Relaxed structures: Fm-3m Al(111) on Pmmn Ag3Sn(100)

19 cells of Al(111) on 4 of Ag3Sn(100), with [2-53] along [01-2]; the film is strained by −1.8% and −2.7% in the plane and +1.9% along its normal. The learned potential PET-MAD placed the film on the substrate, for up to three pairs of terminations. DFT then relaxed up to 6 Å on each side of the interface, with the rest of the substrate held and the rest of the film rigid, and the same atoms of each slab alone.

The strained slab of Fm-3m Al(111) alone (Al114), relaxed in r2SCAN+rVV10:
114
Lattice="10.3303 6.0215 0 -10.3303 6.0215 0 0 0 25.6" pbc="T T F"
Al 0.401 0.936 6.954
Al 4.75 2.838 6.954
Al 2.032 3.155 6.954
Al -0.687 3.472 6.954
Al -3.405 3.788 6.954
Al -6.123 4.105 6.954
Al 6.382 5.056 6.954
Al 3.663 5.373 6.954
Al 0.944 5.69 6.954
Al -1.774 6.007 6.954
Al -4.493 6.324 6.953
Al -7.211 6.641 6.954
Al 8.012 7.275 6.954
Al 5.294 7.592 6.954
Al 2.576 7.909 6.954
Al -0.143 8.225 6.954
Al -2.861 8.543 6.954
Al 1.488 10.444 6.954
Al -1.23 10.761 6.954
Al 1.843 1.576 9.31
Al -0.876 1.893 9.31
Al -3.595 2.21 9.31
Al 3.474 3.795 9.31
Al 0.755 4.112 9.31
Al -1.963 4.429 9.31
Al -4.682 4.746 9.31
Al -7.4 5.062 9.31
Al 7.823 5.696 9.31
Al 5.105 6.013 9.31
Al 2.386 6.33 9.31
Al -0.332 6.647 9.31
Al -3.051 6.964 9.31
Al -5.769 7.281 9.31
Al 4.017 8.549 9.31
Al 1.299 8.866 9.31
Al -1.42 9.182 9.31
Al -4.138 9.499 9.31
Al 0.212 11.401 9.31
Al 3.297 2.222 11.627
Al 0.578 2.539 11.627
Al -2.14 2.856 11.627
Al -4.859 3.173 11.627
Al 4.928 4.44 11.627
Al 2.21 4.757 11.627
Al -0.509 5.074 11.627
Al -3.227 5.391 11.627
Al -5.946 5.708 11.627
Al -8.664 6.025 11.627
Al 9.278 6.342 11.627
Al 6.559 6.659 11.627
Al 3.841 6.976 11.627
Al 1.122 7.293 11.627
Al -1.596 7.609 11.627
Al -4.315 7.926 11.627
Al 2.753 9.511 11.627
Al 0.035 9.828 11.627
Al -2.684 10.145 11.627
Al 0.397 0.954 13.968
Al 4.747 2.856 13.968
Al 2.028 3.173 13.968
Al -0.69 3.49 13.968
Al -3.409 3.806 13.968
Al -6.127 4.123 13.968
Al 6.378 5.074 13.968
Al 3.659 5.391 13.968
Al 0.941 5.708 13.968
Al -1.777 6.025 13.968
Al -4.496 6.342 13.968
Al -7.215 6.659 13.968
Al 8.009 7.293 13.968
Al 5.291 7.609 13.968
Al 2.572 7.926 13.968
Al -0.146 8.243 13.968
Al -2.865 8.56 13.968
Al 1.485 10.462 13.968
Al -1.234 10.779 13.968
Al 1.846 1.591 16.305
Al -0.872 1.908 16.305
Al -3.591 2.225 16.305
Al 3.477 3.809 16.305
Al 0.759 4.126 16.305
Al -1.96 4.443 16.305
Al -4.678 4.76 16.305
Al -7.397 5.077 16.305
Al 7.827 5.711 16.305
Al 5.108 6.028 16.305
Al 2.39 6.345 16.305
Al -0.329 6.662 16.305
Al -3.047 6.979 16.305
Al -5.766 7.295 16.305
Al 4.021 8.563 16.305
Al 1.302 8.88 16.305
Al -1.416 9.197 16.305
Al -4.134 9.514 16.305
Al 0.215 11.415 16.305
Al 3.3 2.232 18.665
Al 0.581 2.549 18.665
Al -2.138 2.866 18.665
Al -4.856 3.183 18.665
Al 4.931 4.45 18.665
Al 2.212 4.767 18.665
Al -0.506 5.084 18.665
Al -3.225 5.401 18.665
Al -5.943 5.718 18.665
Al -8.662 6.035 18.665
Al 9.28 6.352 18.665
Al 6.562 6.669 18.665
Al 3.843 6.986 18.665
Al 1.125 7.303 18.665
Al -1.594 7.62 18.665
Al -4.312 7.936 18.665
Al 2.756 9.521 18.665
Al 0.037 9.838 18.665
Al -2.681 10.155 18.665
